Relaxed point defects in NiSi (Pnma)

Each is one defect in a periodic cell, named by the atoms that it adds and removes. Nearby atoms may have rearranged, and its site needn't be the most stable one. Unless it was free, the lattice is the bulk crystal's, which may come from another functional.

One interstitial Si atom (Ni32Si33), relaxed in r2SCAN with the lattice free:
65
Lattice="-5.1415 -6.7823 5.5799 -5.1415 6.7824 5.5798 -10.2823 0 0.0005" pbc="T T T"
Si -3.587 -0.589 0.706
Ni -10.23 0.858 1.061
Ni -5.166 0.938 1.073
Ni -7.686 0.874 1.731
Ni -2.485 0.95 1.794
Si -11.196 -0.852 2.312
Si -6.084 -0.803 2.328
Si -11.202 2.569 2.298
Si -6.068 2.575 2.358
Si -9.353 -2.544 3.296
Si -4.22 -2.544 3.297
Si -4.212 0.845 3.265
Si -9.369 0.851 3.255
Ni -7.769 -4.268 3.845
Ni -12.891 -4.248 3.814
Ni -12.891 -0.84 3.814
Ni -7.769 -0.82 3.845
Ni -7.752 2.54 3.865
Ni -12.878 2.563 3.861
Ni -5.188 -4.253 4.51
Ni -10.338 -4.242 4.515
Ni -10.338 -0.847 4.515
Ni -5.188 -0.836 4.51
Ni -5.145 2.471 4.547
Ni -10.28 2.587 4.518
Si -6.846 -2.544 5.048
Si -6.43 4.238 4.973
Si -11.94 -5.937 5.087
Si -6.797 -5.928 5.135
Si -11.928 -2.544 5.072
Si -11.94 0.849 5.087
Si -6.797 0.84 5.135
Si -11.993 4.238 5.149
Si -8.716 4.238 5.111
Si -13.766 -4.238 6.009
Si -8.646 -4.216 6.031
Si -13.766 -0.85 6.009
Si -8.646 -0.872 6.031
Si -13.744 2.525 6.074
Si -13.744 5.952 6.074
Si -8.728 2.284 6.286
Ni -15.432 -2.544 6.496
Ni -10.253 -2.544 6.647
Ni -15.371 0.836 6.641
Ni -10.308 0.756 6.653
Ni -15.348 4.238 6.691
Ni -10.302 4.238 6.691
Ni -12.785 -2.544 7.258
Ni -7.699 -2.544 7.298
Ni -12.827 0.821 7.31
Ni -12.819 4.238 7.338
Ni -7.722 4.238 7.274
Ni -7.627 0.744 7.374
Si -16.343 -0.874 7.878
Si -11.209 -0.881 7.938
Si -16.338 2.546 7.892
Si -11.226 2.497 7.908
Si -14.603 -2.544 8.522
Si -14.511 0.844 8.835
Si -9.353 0.849 8.845
Si -9.356 -2.544 8.861
Ni -18.02 -0.869 9.441
Ni -12.894 -0.846 9.445
Ni -15.421 -0.893 10.098
Ni -10.286 -0.776 10.127
